Relaxed surfaces of Zr5Ga5Sn3In7 (Cccm)

Miller indices refer to the conventional cell with roughly a = 5.9 Å, b = 29.3 Å, c = 9.6 Å. A slab's termination, or an adsorbate's site, needn't be the most stable one. Unless it was free, the lattice is the bulk crystal's, which may come from another functional.

A (061) slab (30 Ga, 42 In, 18 Sn and 30 Zr atoms), relaxed in r2SCAN with the first 44 atoms held:
120
Lattice="5.854 0 0 -2.927 32.4094 0 0 0 27.8785" pbc="T T F"
Zr 1.425 10.602 11.6
Ga 4.344 10.565 11.672
In 0 7.772 11.853
In 2.927 7.764 11.869
Ga 4.341 4.982 12.03
Zr 1.423 4.945 12.103
Sn 0 2.15 12.29
In 2.927 2.15 12.29
Ga 1.414 31.727 12.549
Zr -1.504 31.764 12.476
In 0 28.945 12.71
In 2.927 28.937 12.726
Ga 1.417 26.144 12.907
Zr -1.502 26.108 12.98
In 0 23.331 13.131
Sn 2.927 23.312 13.167
Zr -1.464 20.505 13.378
Ga 1.464 20.505 13.378
Sn 0 17.697 13.589
In 2.927 17.678 13.625
Ga 1.51 14.865 13.849
Zr 4.429 14.901 13.776
In 0 12.072 14.03
In 2.927 12.064 14.046
Ga 1.513 9.282 14.207
Zr 4.431 9.245 14.28
Sn 0 6.45 14.466
In 2.927 6.45 14.466
Ga 1.513 3.618 14.726
Zr 4.431 3.655 14.653
In 0 0.827 14.903
In 2.927 0.835 14.887
Ga -1.417 30.444 15.084
Zr 1.502 30.407 15.156
In 0 27.63 15.307
Sn 2.927 27.612 15.344
Ga -1.464 24.804 15.555
Zr 1.464 24.804 15.555
Sn 0 21.997 15.765
In 2.927 21.978 15.802
Ga -1.51 19.164 16.025
Zr 1.425 19.201 15.953
In 0 16.372 16.206
In 2.927 16.364 16.222
In 2.904 31.425 7.435
In -0.028 31.5 7.53
In 0.055 25.909 7.718
Sn 2.998 25.944 7.658
Ga 1.401 28.69 7.69
Ga 1.39 22.91 7.973
Zr -1.501 28.655 7.977
In -0.07 20.3 8.155
In 2.894 20.269 8.165
Zr -1.525 23.036 8.282
In 0.074 14.708 8.543
Ga 1.379 17.52 8.482
Sn 3.017 14.693 8.552
Ga 1.473 11.771 8.801
Zr -1.522 17.424 8.808
Sn -0.071 9.089 9.064
In 2.898 9.075 9.119
Zr 4.42 11.834 9.2
Ga 1.548 6.23 9.327
In 0.018 3.474 9.52
In 2.984 3.505 9.534
Ga 1.524 0.85 9.553
Zr 4.454 6.255 9.619
Zr 4.451 0.557 9.935
In 0.043 30.212 10.143
Sn 2.977 30.249 10.124
Ga -1.4 27.197 10.33
In 0.016 24.577 10.446
In 2.915 24.61 10.446
Zr 1.529 27.399 10.369
Ga -1.408 21.674 10.714
In 0.022 19.003 10.916
Zr 1.516 21.749 10.857
Sn 2.936 19.003 10.952
Ga 4.374 16.002 11.152
Sn 0.003 13.399 11.343
Zr 1.453 16.187 11.269
In 2.901 13.389 11.361
Zr 1.415 13.572 16.426
Ga 4.345 13.762 16.407
Sn -0.005 10.756 16.672
In 2.915 10.777 16.679
Zr 1.414 8.022 16.772
Ga 4.339 8.082 16.911
Zr 1.42 2.385 17.248
In 0.033 5.17 17.167
In 2.927 5.214 17.156
Ga 4.34 2.61 17.321
Zr -1.49 29.197 17.592
In -0.028 31.983 17.554
Sn 2.926 31.961 17.566
Ga 1.428 29.317 17.716
Zr -1.376 23.526 17.952
Sn 0.035 26.189 18.22
In 2.965 26.21 18.19
Ga 1.587 23.326 18.275
Zr -1.373 17.908 18.457
In 3.021 20.629 18.573
In 0.038 20.695 18.565
Ga 1.566 17.984 18.749
Zr 4.47 12.361 18.794
Sn -0.068 15.089 19.016
In 2.885 15.072 18.988
Ga 1.566 12.21 19.143
Zr 4.47 6.743 19.344
In 3.01 9.472 19.442
In 0.037 9.513 19.466
Ga 1.552 6.874 19.648
Zr 4.416 1.144 19.683
In 2.878 3.913 19.914
Sn -0.068 3.879 19.952
Ga 1.467 1.261 20.058
Zr 1.438 28.053 20.081
Sn 0.093 30.697 20.331
In 2.997 30.772 20.35
Ga -1.499 28.108 20.366

A (061) slab (30 Ga, 42 In, 18 Sn and 30 Zr atoms), relaxed in r2SCAN with the first 44 atoms held:
120
Lattice="5.854 0 0 -2.927 32.4094 0 0 0 27.8979" pbc="T T F"
In 0 14.375 11.692
In 2.927 14.383 11.676
Ga 1.414 11.593 11.853
Zr 4.35 11.556 11.926
In 0 8.761 12.112
Sn 2.927 8.761 12.112
Zr 4.35 5.965 12.299
Ga 1.414 5.929 12.372
In 0 3.146 12.533
In 2.927 3.138 12.549
Ga 1.417 0.346 12.73
Zr 4.352 0.309 12.803
Sn 0 29.923 12.99
In 2.927 29.941 12.953
Ga -1.464 27.115 13.201
Zr 1.464 27.115 13.201
In 0 24.289 13.448
Sn 2.927 24.308 13.411
Zr 1.502 21.512 13.599
Ga -1.417 21.475 13.671
In 0 18.675 13.868
In 2.927 18.683 13.852
Ga -1.414 15.892 14.03
Zr 1.504 15.855 14.103
In 0 13.06 14.289
Sn 2.927 13.06 14.289
Ga 4.44 10.228 14.548
Zr 1.504 10.265 14.475
In 0 7.446 14.71
In 2.927 7.438 14.726
Ga 4.437 4.645 14.906
Zr 1.502 4.609 14.979
In 0 1.832 15.13
Sn 2.927 1.813 15.167
Zr -1.464 31.415 15.377
Ga 1.464 31.415 15.377
In 0 28.589 15.625
Sn 2.927 28.608 15.588
Zr -1.502 25.812 15.775
Ga 1.417 25.775 15.848
In 0 22.975 16.045
In 2.927 22.983 16.029
Ga 1.414 20.192 16.206
Zr -1.504 20.155 16.279
Sn 2.995 0.043 7.513
Ga 1.441 2.631 7.482
In -2.881 32.395 7.575
Zr 4.35 2.687 7.822
Ga -1.542 29.441 7.821
In -0.04 26.826 7.964
In 2.852 26.861 7.961
Zr 1.389 29.603 8.124
Ga -1.551 24.08 8.307
Sn 0.08 21.277 8.38
In 2.993 21.272 8.375
Zr 1.403 23.999 8.636
Ga -1.457 18.328 8.672
In -0.042 15.654 8.907
Sn 2.857 15.676 8.871
Ga 4.482 12.769 9.133
Zr 1.49 18.407 9.054
In 0.087 10.117 9.347
In 2.954 10.053 9.321
Zr 1.543 12.85 9.427
Ga 4.515 7.438 9.629
Sn 2.953 4.559 9.655
In 0.029 4.504 9.754
Zr 1.556 7.207 9.953
Ga 4.44 1.411 10.214
Zr 1.506 1.559 10.233
In -0.03 31.201 10.281
In 2.925 31.168 10.287
Ga 1.514 28.244 10.537
In 2.942 25.589 10.739
Zr -1.416 28.33 10.682
Sn -0.001 25.588 10.77
Ga 1.44 22.575 10.972
Zr -1.481 22.775 11.1
In -0.03 19.96 11.191
Sn 2.922 19.973 11.18
Ga 1.418 16.979 11.455
Zr -1.502 17.164 11.5
Sn 2.93 17.341 16.502
In -0.006 17.358 16.508
Zr 4.35 14.616 16.601
Ga 1.421 14.661 16.731
In 0.011 11.8 16.976
In 2.966 11.755 16.988
Zr 4.36 8.965 17.077
Ga 1.423 9.177 17.14
Sn 2.935 6.143 17.395
In -0.018 6.161 17.397
Zr 4.388 3.358 17.458
Ga 1.45 3.544 17.607
Sn 0.047 0.51 17.754
In 2.967 0.518 17.766
Zr 1.514 30.191 17.951
Zr 1.534 24.508 18.266
Ga -1.406 29.913 18.345
In 0.06 27.241 18.389
In 2.949 27.283 18.366
Zr 1.556 18.937 18.65
Ga -1.373 24.537 18.558
In -0.028 21.658 18.777
Sn 2.861 21.682 18.82
Ga -1.345 18.772 18.987
Zr 1.551 13.317 19.166
In 0.094 16.049 19.267
In 2.973 16.086 19.288
Zr 1.507 7.71 19.524
Ga 4.489 13.434 19.472
In -0.029 10.477 19.719
Sn 2.878 10.442 19.768
Zr 1.44 2.085 19.926
Ga 4.414 7.809 19.902
Ga 4.331 2.087 20.183
Sn 0.096 4.797 20.217
In 3.008 4.865 20.201
In -0.019 31.668 20.388
In 2.908 31.729 20.442

A (041) slab (20 Ga, 28 In, 12 Sn and 20 Zr atoms), relaxed in r2SCAN with the first 29 atoms held:
80
Lattice="5.854 0 0 -2.927 24.2045 0 0 0 26.4032" pbc="T T F"
Ga 4.344 10.308 11.32
Zr 1.425 10.357 11.256
Sn 0 13.141 11.574
In 2.927 13.116 11.607
Ga -1.464 15.94 11.872
Zr 1.464 15.94 11.872
In 0 18.765 12.136
Sn 2.927 18.74 12.169
Ga -1.417 21.573 12.423
Zr 1.502 21.524 12.488
In 0 0.148 12.747
In 2.927 0.159 12.733
Zr 4.431 2.974 13.009
Ga 1.513 2.925 13.074
Sn 0 5.757 13.329
In 2.927 5.757 13.329
Zr 4.431 8.54 13.648
Ga 1.513 8.59 13.583
In 0 11.367 13.91
In 2.927 11.356 13.925
Ga 1.51 14.146 14.235
Zr -1.425 14.195 14.17
Sn 0 16.979 14.488
In 2.927 16.954 14.521
Zr -1.464 19.779 14.786
Ga 1.464 19.779 14.786
In 0 22.603 15.051
Sn 2.927 22.578 15.084
Ga 4.344 1.207 15.337
Sn 2.905 22.469 7.275
In -0.095 22.65 7.361
Ga 1.539 1.093 7.705
In 0.031 3.738 7.918
In 3.01 3.771 7.943
Zr 4.471 0.843 8.029
Ga 1.566 6.411 8.212
Sn -0.052 9.374 8.43
Zr 4.479 6.432 8.508
In 2.901 9.348 8.495
Ga 1.464 12.075 8.771
In 0.042 14.918 9.049
Zr -1.44 12.032 9.146
Sn 3.004 14.933 9.086
Ga 1.376 17.688 9.422
In 2.858 20.367 9.413
Zr -1.523 17.602 9.737
In -0.116 20.468 9.663
Ga 1.449 23.05 10.053
Zr -1.499 23.326 10.16
Sn 0.009 1.938 10.406
In 2.921 1.921 10.389
Ga 4.341 4.652 10.656
Zr 1.42 4.665 10.793
In 2.944 7.542 10.933
In 0.023 7.59 10.933
Zr 1.422 1.195 15.342
In 0.015 3.942 15.729
In 2.939 3.982 15.726
Zr 1.413 6.858 15.871
Ga 4.336 6.874 15.997
Sn 0 9.569 16.235
In 2.924 9.593 16.23
Zr 1.425 12.409 16.557
Ga -1.485 12.82 16.801
Zr 1.397 18.109 16.929
In 2.838 15.222 17.009
In 0 15.267 17.037
Ga -1.567 17.964 17.234
Zr 1.49 23.697 17.505
Sn 0.078 20.786 17.568
In 2.978 20.787 17.596
Ga -1.457 23.68 17.866
In 2.895 2.168 18.149
Sn -0.061 2.151 18.222
Zr 4.471 5.125 18.151
Ga 1.555 5.148 18.447
Zr 4.464 10.715 18.545
In 0.02 7.821 18.778
In 3.015 7.785 18.754
Ga 1.568 10.364 18.817

A (111) slab (30 Ga, 42 In, 18 Sn and 30 Zr atoms), relaxed in r2SCAN with the first 51 atoms held:
120
Lattice="11.2771 0 0 1.5194 14.8494 0 0 0 29.587" pbc="T T F"
In 7.698 5.528 11.719
Sn 2.06 5.568 11.726
Zr 4.879 7.003 11.971
Zr 10.517 7.003 11.971
Sn 7.698 8.438 12.216
In 2.06 8.479 12.223
Ga 10.541 9.935 12.432
Ga 4.855 9.921 12.51
In 2.06 11.348 12.713
In 7.698 11.33 12.71
Zr 4.9 12.815 12.929
Zr 10.496 12.803 12.998
In 2.06 14.217 13.204
Sn 7.698 14.217 13.204
Ga 9.024 0.864 13.416
Ga 3.334 0.849 13.5
In 0.54 2.237 13.694
In 6.179 2.255 13.697
Zr 3.379 3.743 13.918
Zr 8.978 3.732 13.983
In 0.54 5.106 14.185
Sn 6.179 5.147 14.192
Ga 3.359 6.582 14.437
Ga 8.998 6.582 14.437
Sn 11.817 8.017 14.682
In 6.179 8.057 14.689
Zr 9.018 9.432 14.891
Zr 3.34 9.421 14.955
In 6.179 10.926 15.179
In 11.817 10.909 15.176
Ga 3.385 12.314 15.373
Ga 8.972 12.3 15.457
In 6.179 13.796 15.67
Sn 11.817 13.796 15.67
Zr 1.819 0.349 15.945
Zr 7.5 0.36 15.876
In 4.659 1.816 16.16
In 10.298 1.833 16.163
Ga 1.864 3.242 16.364
Ga 7.455 3.229 16.442
In 4.659 4.685 16.651
Sn 10.298 4.725 16.658
Zr 1.84 6.16 16.903
Zr 7.478 6.16 16.903
Sn 4.659 7.595 17.148
In 10.298 7.636 17.155
Ga 1.816 9.078 17.442
Ga 7.502 9.092 17.364
In 4.659 10.487 17.642
In 10.298 10.505 17.645
Zr 1.861 11.972 17.861
In 5.155 12.146 7.686
Ga 2.662 10.879 7.849
In 10.715 11.985 7.754
Ga 8.142 10.879 7.87
Sn 9.144 0.11 7.955
In 3.455 0.211 7.991
Zr 7.776 13.69 8.212
Zr 2.093 13.642 8.31
Ga 0.756 1.743 8.426
Ga 6.171 1.745 8.391
In 9.17 3.043 8.528
In 3.543 3.134 8.552
Sn 9.205 5.936 9.032
In 3.521 5.976 9.011
Zr 6.292 4.545 9.176
Zr 0.615 4.537 9.255
Ga 6.271 7.398 9.326
Ga 11.963 7.414 9.364
In 9.331 8.86 9.41
Sn 3.664 8.862 9.47
Zr 12.043 10.333 10.042
Zr 6.345 10.286 10.091
In 3.61 11.744 10.341
In 9.209 11.757 10.339
Ga 6.254 13.197 10.452
Ga 11.807 13.2 10.518
In 9.212 14.676 10.645
Sn 3.575 14.655 10.687
Zr 10.493 1.2 10.972
Zr 4.793 1.182 11.058
In 7.656 2.659 11.144
In 2.035 2.675 11.191
Ga 4.727 4.092 11.407
Ga 10.283 4.085 11.456
Zr 7.48 11.977 17.922
In 10.294 13.342 18.21
Sn 4.646 13.366 18.167
Ga 6.196 0.015 18.404
Ga 1.979 14.846 18.458
In 3.166 1.416 18.673
In 8.827 1.397 18.704
Zr 0.383 2.89 18.782
Zr 5.987 2.891 18.858
Sn 3.144 4.277 19.14
In 8.781 4.25 19.163
Ga 0.584 5.707 19.426
Ga 6.205 5.695 19.435
Zr 6.053 8.58 19.676
In 3.248 7.233 19.788
Zr 11.669 8.549 19.794
Sn 8.873 7.232 19.877
In 3.117 10.022 20.26
In 8.804 10.117 20.265
Ga 5.839 11.406 20.422
Ga 11.735 11.407 20.513
Zr 6.103 14.357 20.599
Zr 11.701 14.331 20.7
In 3.177 12.92 20.822
Sn 8.806 13.023 20.836
In 1.657 0.895 21.275
In 7.27 1.056 21.304
Ga 4.484 2.291 21.455
Ga 10.264 2.277 21.464
Zr 4.506 5.154 21.593
Zr 10.243 5.17 21.573
In 1.659 3.76 21.758
Sn 7.351 3.99 21.858
In 6.935 6.942 22.128
Sn 1.628 6.658 22.178

A (010) slab (10 Ga, 14 In, 6 Sn and 10 Zr atoms), relaxed in r2SCAN with the first 16 atoms held:
40
Lattice="5.854 0 0 0 9.6386 0 0 0 28.2147" pbc="T T F"
Zr 1.423 0 11.858
Ga 4.341 0 11.939
Ga 1.513 4.819 11.939
Zr 4.431 4.819 11.858
In 2.927 2.41 13.34
In 2.927 7.229 13.34
In 0 2.41 13.358
In 0 7.229 13.358
Ga 1.51 0 14.78
Ga 4.344 4.819 14.78
Zr 4.429 0 14.862
Zr 1.425 4.819 14.862
Sn 0 2.41 16.292
In 2.927 2.41 16.25
Sn 0 7.229 16.292
In 2.927 7.229 16.25
In 0 2.41 7.466
In 2.927 2.41 7.503
In 0 7.229 7.466
In 2.927 7.229 7.503
Ga 1.51 0 8.629
Ga 4.344 4.819 8.629
Zr 4.437 0 9.038
Zr 1.417 4.819 9.038
Sn 0 2.41 10.399
In 2.927 2.41 10.425
Sn 0 7.229 10.399
In 2.927 7.229 10.425
Zr 1.44 0 17.587
Ga 4.356 0 17.627
Ga 1.498 4.819 17.627
Zr 4.414 4.819 17.587
In 0 2.41 19.389
Sn 2.927 2.41 19.446
In 0 7.229 19.389
Sn 2.927 7.229 19.446
Zr 4.32 0 20.333
Zr 1.534 4.819 20.333
Ga 1.373 0 20.604
Ga 4.481 4.819 20.604

A (151) slab (30 Ga, 42 In, 18 Sn and 30 Zr atoms), relaxed in r2SCAN with the first 50 atoms held:
120
Lattice="11.2771 0 0 -3.6799 19.2539 0 0 0 26.4194" pbc="T T F"
Ga 1.225 17.321 11.245
Ga 0.786 1.989 11.306
Ga 2.255 5.72 11.312
Ga 7.942 5.772 11.252
Ga -1.84 9.627 11.308
Ga 3.799 9.627 11.308
Ga 5.342 13.534 11.304
Ga 6.812 17.265 11.31
Ga 6.372 1.933 11.37
Ga -0.344 13.482 11.364
In 3.579 3.026 12.248
In -0.54 6.864 12.237
In 9.218 3.039 12.26
Sn 5.098 6.895 12.264
Sn 6.618 10.734 12.254
In 0.979 10.765 12.28
In 2.499 14.589 12.258
In 8.137 14.603 12.269
Sn -1.62 18.441 12.259
In 4.018 18.441 12.259
Zr 4.858 0.251 13.214
Zr 10.539 0.296 13.16
Zr 6.418 4.204 13.212
Zr 2.279 8.002 13.21
Zr 7.918 8.002 13.21
Zr -1.86 11.8 13.207
Zr 3.818 11.842 13.158
Zr -0.299 15.753 13.206
Zr 0.74 4.161 13.262
Zr 5.297 15.707 13.259
In 7.698 1.4 14.15
In 3.579 5.238 14.139
In 2.06 1.414 14.162
Sn 9.218 5.27 14.166
Sn -0.54 9.108 14.156
In 5.098 9.14 14.182
In 0.979 12.978 14.171
In 6.618 12.964 14.16
In -3.14 16.816 14.161
Sn 2.499 16.816 14.161
Ga -1.814 14.07 15.049
Ga 4.903 2.521 15.056
Ga 10.493 2.47 15.116
Ga 0.76 6.376 15.112
Ga 6.398 6.376 15.112
Ga 2.303 10.283 15.107
Ga 3.773 14.015 15.114
Ga 5.344 17.992 15.109
Ga 7.894 10.232 15.167
Ga -0.346 17.937 15.174
Ga 4.284 5.036 7.837
Ga 9.768 4.978 7.839
Ga 1.741 12.585 7.778
Ga -2.445 16.613 7.848
Ga 3.064 16.636 7.845
In 4.245 13.975 8.139
In -0.253 2.451 8.235
In 2.797 10.048 8.241
Sn 5.303 2.454 8.323
In 0.988 6.118 8.263
In 6.753 6.201 8.273
Sn -1.483 14.016 8.279
In 5.564 17.714 8.276
In 0.035 17.78 8.294
Sn 8.251 10.142 8.406
Zr 2.334 3.615 9.498
Zr 7.897 3.553 9.549
Zr 9.366 7.408 9.528
Zr -0.35 11.329 9.535
Zr 1.203 15.042 9.48
Zr 6.849 15.168 9.49
Zr 2.638 19.002 9.52
Zr 3.672 7.355 9.566
Zr 5.306 11.297 9.571
Zr -3.037 18.913 9.555
Sn 0.89 8.568 10.007
In 3.491 0.849 10.11
Sn 9.156 0.857 10.054
In 6.513 8.507 10.074
In 8.11 12.453 10.181
In -0.498 4.611 10.416
In 5.165 4.629 10.433
Sn 2.558 12.366 10.382
In -1.54 16.169 10.419
In 4.057 16.175 10.403
In 7.627 3.605 16.005
In -0.609 11.383 15.981
In 5.049 11.401 16.004
In -3.189 19.057 15.989
In 2.452 19.085 16.015
In 1.061 15.145 16.293
Sn 2.129 3.597 16.414
Sn 3.66 7.437 16.445
In 9.333 7.462 16.369
Sn 6.684 15.166 16.386
Zr 4.948 4.698 16.847
Zr 0.856 8.696 16.846
Zr 3.405 0.888 16.889
Zr -0.796 4.628 16.87
Zr 6.478 8.59 16.912
Zr 2.224 12.392 16.927
Zr 7.938 12.46 16.876
Zr -1.76 16.278 16.913
Zr 3.912 16.342 16.855
Zr 8.952 0.908 16.961
Sn 7.482 5.917 18.046
In 1.666 5.991 18.082
In 9.094 9.811 18.122
Sn -0.746 13.564 18.093
In 0.857 17.449 18.092
In 0.361 1.913 18.169
Sn 6.023 2 18.233
In 3.566 9.894 18.16
In 4.813 13.561 18.178
In 6.57 17.597 18.165
Ga 8.462 3.388 18.647
Ga 0.27 10.999 18.584
Ga 6.063 11.022 18.578
Ga 3.301 18.618 18.615
Ga -2.158 18.652 18.565
